Relaxed structures: Mg2C

In Mg2C, one C atom in 16 was replaced by Cl or Se. All runs used one cell of 48 atoms, in which the atoms and the lattice relaxed.

Mg2C (Fm-3m), relaxed in mBEEF (VASP):
{"group": "Fm-3m", "cell": {"a": 5.392}, "sites": [["C", "4a", 0, 0, 0], ["Mg", "8c", 0.25, 0.25, 0.25]]}

Cl substituting for C in Mg2C (Fm-3m), 1 in 16, relaxed in r2SCAN (our DFT code):
{"group": "Im-3m", "cell": {"a": 10.954}, "sites": [["C", "6b", 0, 0, 0.5], ["C", "24h", 0, 0.2493, 0.2493], ["Cl", "2a", 0, 0, 0], ["Mg", "16f", 0.1396, 0.1396, 0.1396], ["Mg", "48k", 0.1211, 0.3758, 0.3758]]}

Cl substituting for C in Mg2C (Fm-3m), 1 in 16, relaxed in PBEsol (our DFT code):
{"group": "Im-3m", "cell": {"a": 10.957}, "sites": [["C", "6b", 0, 0, 0.5], ["C", "24h", 0, 0.2495, 0.2495], ["Cl", "2a", 0, 0, 0], ["Mg", "16f", 0.1391, 0.1391, 0.1391], ["Mg", "48k", 0.1213, 0.3758, 0.3758]]}

Cl substituting for C in Mg2C (Fm-3m), 1 in 16, relaxed in mBEEF (VASP):
{"group": "Im-3m", "cell": {"a": 10.898}, "sites": [["C", "6b", 0, 0, 0.5], ["C", "24h", 0, 0.2492, 0.2492], ["Cl", "2a", 0, 0, 0], ["Mg", "16f", 0.14, 0.14, 0.14], ["Mg", "48k", 0.121, 0.3758, 0.3758]]}

Cl substituting for C in Mg2C (Fm-3m), 1 in 16, relaxed in r2SCAN+rVV10 (our DFT code):
{"group": "Im-3m", "cell": {"a": 10.936}, "sites": [["C", "6b", 0, 0, 0.5], ["C", "24h", 0, 0.2493, 0.2493], ["Cl", "2a", 0, 0, 0], ["Mg", "16f", 0.1394, 0.1394, 0.1394], ["Mg", "48k", 0.1212, 0.3758, 0.3758]]}

Se substituting for C in Mg2C (Fm-3m), 1 in 16, spin-polarized, relaxed in r2SCAN (our DFT code):
{"group": "Im-3m", "cell": {"a": 10.966}, "sites": [["C", "6b", 0, 0, 0.5], ["C", "24h", 0, 0.2506, 0.2506], ["Mg", "16f", 0.1384, 0.1384, 0.1384], ["Mg", "48k", 0.1217, 0.3753, 0.3753], ["Se", "2a", 0, 0, 0]]}

Se substituting for C in Mg2C (Fm-3m), 1 in 16, spin-polarized, relaxed in PBEsol (our DFT code):
{"group": "Im-3m", "cell": {"a": 10.969}, "sites": [["C", "6b", 0, 0, 0.5], ["C", "24h", 0, 0.2507, 0.2507], ["Mg", "16f", 0.1382, 0.1382, 0.1382], ["Mg", "48k", 0.1217, 0.3753, 0.3753], ["Se", "2a", 0, 0, 0]]}

Se substituting for C in Mg2C (Fm-3m), 1 in 16, spin-polarized, relaxed in mBEEF (VASP):
{"group": "Im-3m", "cell": {"a": 10.906}, "sites": [["C", "6b", 0, 0, 0.5], ["C", "24h", 0, 0.2505, 0.2505], ["Mg", "16f", 0.1386, 0.1386, 0.1386], ["Mg", "48k", 0.1216, 0.3752, 0.3752], ["Se", "2a", 0, 0, 0]]}

Se substituting for C in Mg2C (Fm-3m), 1 in 16, spin-polarized, relaxed in r2SCAN+rVV10 (our DFT code):
{"group": "Im-3m", "cell": {"a": 10.948}, "sites": [["C", "6b", 0, 0, 0.5], ["C", "24h", 0, 0.2506, 0.2506], ["Mg", "16f", 0.1383, 0.1383, 0.1383], ["Mg", "48k", 0.1217, 0.3753, 0.3753], ["Se", "2a", 0, 0, 0]]}
